Relaxed structures: TiN(001) on N-ended Ta2N(11−21) (ε-Fe2N structure)

The metal film is strained to fit the substrate, and the learned potential PET-MAD placed it. DFT then relaxed the substrate's upper half and the film's two nearest planes, with the rest of the film rigid.

The substrate's slab alone (24 N and 48 Ta atoms), relaxed in r2SCAN+rVV10:
72
Lattice="-5.7922 7.0747 0 -8.6411 -7.0747 0 0 0 27.3812" pbc="T T F"
N -6.779 -5.5 5.519
N -8.677 -3.132 5.5
N -5.354 1.575 5.519
N -7.253 3.943 5.5
Ta -8.921 -5.29 5.663
Ta -10.752 -2.985 5.675
Ta -12.839 -0.51 5.657
Ta -5.622 -0.51 5.657
Ta -7.496 1.785 5.663
Ta -9.327 4.09 5.675
Ta -6.596 -3.421 5.948
Ta -8.438 -1.02 5.875
Ta -10.44 1.327 5.938
Ta -3.223 1.327 5.938
Ta -5.172 3.654 5.948
Ta -7.014 6.055 5.875
N -12.303 -2.165 6.831
N -5.086 -2.165 6.831
Ta -6.912 -5.645 7.822
Ta -10.763 -0.922 7.803
Ta -3.546 -0.922 7.803
Ta -5.487 1.429 7.822
Ta -8.816 -3.296 7.852
Ta -7.391 3.779 7.852
N -8.65 -1.154 7.96
N -1.433 -1.154 7.96
Ta -4.582 -3.743 8.212
Ta -6.543 -1.389 8.199
Ta -8.465 0.986 8.215
Ta -1.248 0.986 8.215
Ta -3.157 3.332 8.212
Ta -5.119 5.686 8.199
N -8.388 -4.898 9.187
N -12.249 -0.181 9.187
N -5.033 -0.181 9.187
N -6.963 2.177 9.187
Ta -8.796 -1.3 10.134
Ta -10.774 1.079 10.131
Ta -3.557 1.079 10.131
Ta -7.371 5.775 10.134
Ta -6.922 -3.677 10.175
Ta -5.498 3.397 10.175
N -4.801 -3.883 10.395
N -3.377 3.191 10.395
Ta -11.806 -1.785 10.522
Ta -4.59 -1.785 10.522
Ta -13.756 0.546 10.533
Ta -6.539 0.546 10.533
Ta -9.88 -4.183 10.589
Ta -8.455 2.891 10.589
N -10.259 -0.491 11.439
N -3.042 -0.491 11.439
Ta -8.798 0.682 12.457
Ta -1.582 0.682 12.457
Ta -10.757 2.986 12.517
Ta -3.54 2.986 12.517
Ta -6.88 -1.68 12.587
Ta -5.456 5.395 12.587
Ta -7.863 -4.51 12.67
Ta -9.841 -2.197 12.656
Ta -6.438 2.565 12.67
Ta -8.416 4.878 12.656
N -8.11 -6.639 12.829
Ta -11.785 0.199 12.766
Ta -4.568 0.199 12.766
N -6.685 0.436 12.829
N -12 -1.968 12.854
N -4.783 -1.968 12.854
N -8.212 -2.793 13.6
N -10.312 1.35 13.597
N -3.096 1.35 13.597
N -6.787 4.282 13.6

The strained film alone (48 N and 48 Ti atoms), relaxed in r2SCAN+rVV10:
96
Lattice="-5.7922 7.0747 0 -8.6411 -7.0747 0 0 0 27.3812" pbc="T T F"
N -8.41 -3.298 15.791
N -6.25 -1.529 15.791
N -10.341 -0.94 15.791
N -4.09 0.239 15.791
N -8.181 0.829 15.791
N -12.272 1.418 15.791
N -1.93 2.008 15.791
N -6.021 2.597 15.791
N -10.112 3.187 15.791
N -3.86 4.366 15.791
N -7.951 4.956 15.791
N -5.791 6.724 15.791
Ti -8.525 -5.361 15.954
Ti -6.365 -3.593 15.954
Ti -10.456 -3.003 15.954
Ti -4.205 -1.824 15.954
Ti -8.296 -1.235 15.954
Ti -12.387 -0.645 15.954
Ti -2.044 -0.055 15.954
Ti -6.135 0.534 15.954
Ti -10.226 1.124 15.954
Ti -3.975 2.303 15.954
Ti -8.066 2.892 15.954
Ti -5.906 4.661 15.954
N -8.525 -5.361 17.967
N -6.365 -3.593 17.967
Ti -8.41 -3.298 17.972
N -10.456 -3.003 17.967
N -4.205 -1.824 17.967
Ti -6.25 -1.529 17.972
N -8.296 -1.235 17.967
Ti -10.341 -0.94 17.972
N -12.387 -0.645 17.967
N -2.044 -0.055 17.967
Ti -4.09 0.239 17.972
N -6.135 0.534 17.967
Ti -8.181 0.829 17.972
N -10.226 1.124 17.967
Ti -12.272 1.419 17.972
Ti -1.929 2.008 17.972
N -3.975 2.303 17.967
Ti -6.021 2.598 17.972
N -8.066 2.892 17.967
Ti -10.112 3.187 17.972
Ti -3.86 4.366 17.972
N -5.906 4.661 17.967
Ti -7.951 4.956 17.972
Ti -5.791 6.725 17.972
Ti -8.525 -5.361 20.112
Ti -6.365 -3.593 20.112
N -8.411 -3.298 20.112
Ti -10.456 -3.003 20.112
Ti -4.205 -1.824 20.112
N -6.25 -1.529 20.112
Ti -8.296 -1.235 20.112
N -10.341 -0.94 20.112
Ti -12.387 -0.645 20.112
Ti -2.044 -0.055 20.112
N -4.09 0.239 20.112
Ti -6.135 0.534 20.112
N -8.181 0.829 20.112
Ti -10.226 1.124 20.112
N -12.272 1.418 20.112
N -1.93 2.008 20.112
Ti -3.975 2.303 20.112
N -6.021 2.598 20.112
Ti -8.066 2.892 20.112
N -10.112 3.187 20.112
N -3.86 4.366 20.112
Ti -5.906 4.661 20.112
N -7.952 4.956 20.112
N -5.791 6.724 20.112
N -8.525 -5.361 22.225
N -6.365 -3.593 22.225
Ti -8.41 -3.298 22.225
N -10.456 -3.003 22.225
N -4.205 -1.824 22.225
Ti -6.25 -1.529 22.225
N -8.296 -1.235 22.225
Ti -10.341 -0.94 22.225
N -12.387 -0.645 22.225
N -2.044 -0.055 22.225
Ti -4.09 0.239 22.225
N -6.135 0.534 22.225
Ti -8.181 0.829 22.225
N -10.226 1.124 22.225
Ti -12.272 1.418 22.225
Ti -1.93 2.008 22.225
N -3.975 2.303 22.225
Ti -6.021 2.598 22.225
N -8.066 2.892 22.225
Ti -10.112 3.187 22.225
Ti -3.86 4.366 22.225
N -5.906 4.661 22.225
Ti -7.951 4.956 22.225
Ti -5.791 6.725 22.225
